Relaxed surfaces of SbSe2 (C2/m)

Miller indices refer to the conventional cell with roughly a = 16.4 Å, b = 4.1 Å, c = 12.8 Å, beta = 124.9°. A slab's termination, or an adsorbate's site, needn't be the most stable one. Unless it was free, the lattice is the bulk crystal's, which may come from another functional.

A (001) slab (8 Sb and 16 Se atoms), relaxed in r2SCAN+rVV10 with the first 12 atoms held:
24
Lattice="4.0769 0 0 -2.0385 8.2457 0 0 0 31.8881" pbc="T T F"
Se 0 7.291 12.042
Sb 0 1.021 12.649
Se 2.038 4.688 13.032
Se 2.038 2.514 14.061
Sb 0 6.18 14.443
Se 2.038 8.157 15.051
Se 0 3.434 16.837
Sb 2.038 1.532 17.594
Se 2.038 6.171 17.764
Se 2.038 8.233 19.026
Sb 0 4.626 19.196
Se 2.038 2.724 19.953
Se 2.036 4.497 7.066
Sb -0.003 2.658 7.926
Se -0.001 7.369 7.949
Se 2.035 1.078 9.304
Sb 2.036 5.812 9.308
Se -0.002 3.919 10.158
Se 2.041 6.408 21.859
Sb 2.041 0.087 22.672
Se 0.002 3.645 22.767
Se 0.003 1.634 24.032
Sb 2.041 5.178 24.124
Se 0.003 7.066 24.922

A (001) slab (12 Sb and 24 Se atoms), relaxed in r2SCAN+rVV10 with the first 14 atoms held:
36
Lattice="4.0769 0 0 -2.0385 8.2457 0 0 0 41.5852" pbc="T T F"
Se 2.038 8.157 15.051
Se 0 3.434 16.837
Sb 2.038 1.532 17.594
Se 2.038 6.171 17.764
Se 2.038 8.233 19.026
Sb 0 4.626 19.196
Se 2.038 2.724 19.953
Se 2.038 6.247 21.739
Sb 0 8.223 22.346
Se 0 3.644 22.729
Se 0 1.47 23.758
Sb 2.038 5.136 24.141
Se 0 7.113 24.748
Se 2.038 2.39 26.534
Se 2.033 4.539 7.071
Sb -0.003 2.694 7.929
Se -0.003 7.41 7.956
Se 2.033 1.119 9.311
Sb 2.034 5.85 9.311
Se -0.004 3.954 10.16
Se 0.001 7.343 12.059
Sb 0.001 1.042 12.698
Se 2.036 4.693 13.026
Se 2.041 2.56 14.054
Sb 0 6.201 14.4
Sb 0.004 0.5 27.311
Se 0.003 5.161 27.481
Se -0.001 7.194 28.714
Sb 2.04 3.587 28.847
Se 0.003 1.713 29.611
Se 0.007 5.356 31.545
Se 2.044 2.587 32.45
Sb 2.046 7.278 32.361
Se 2.047 0.581 33.722
Sb 0.008 4.121 33.806
Se 2.046 6.01 34.608
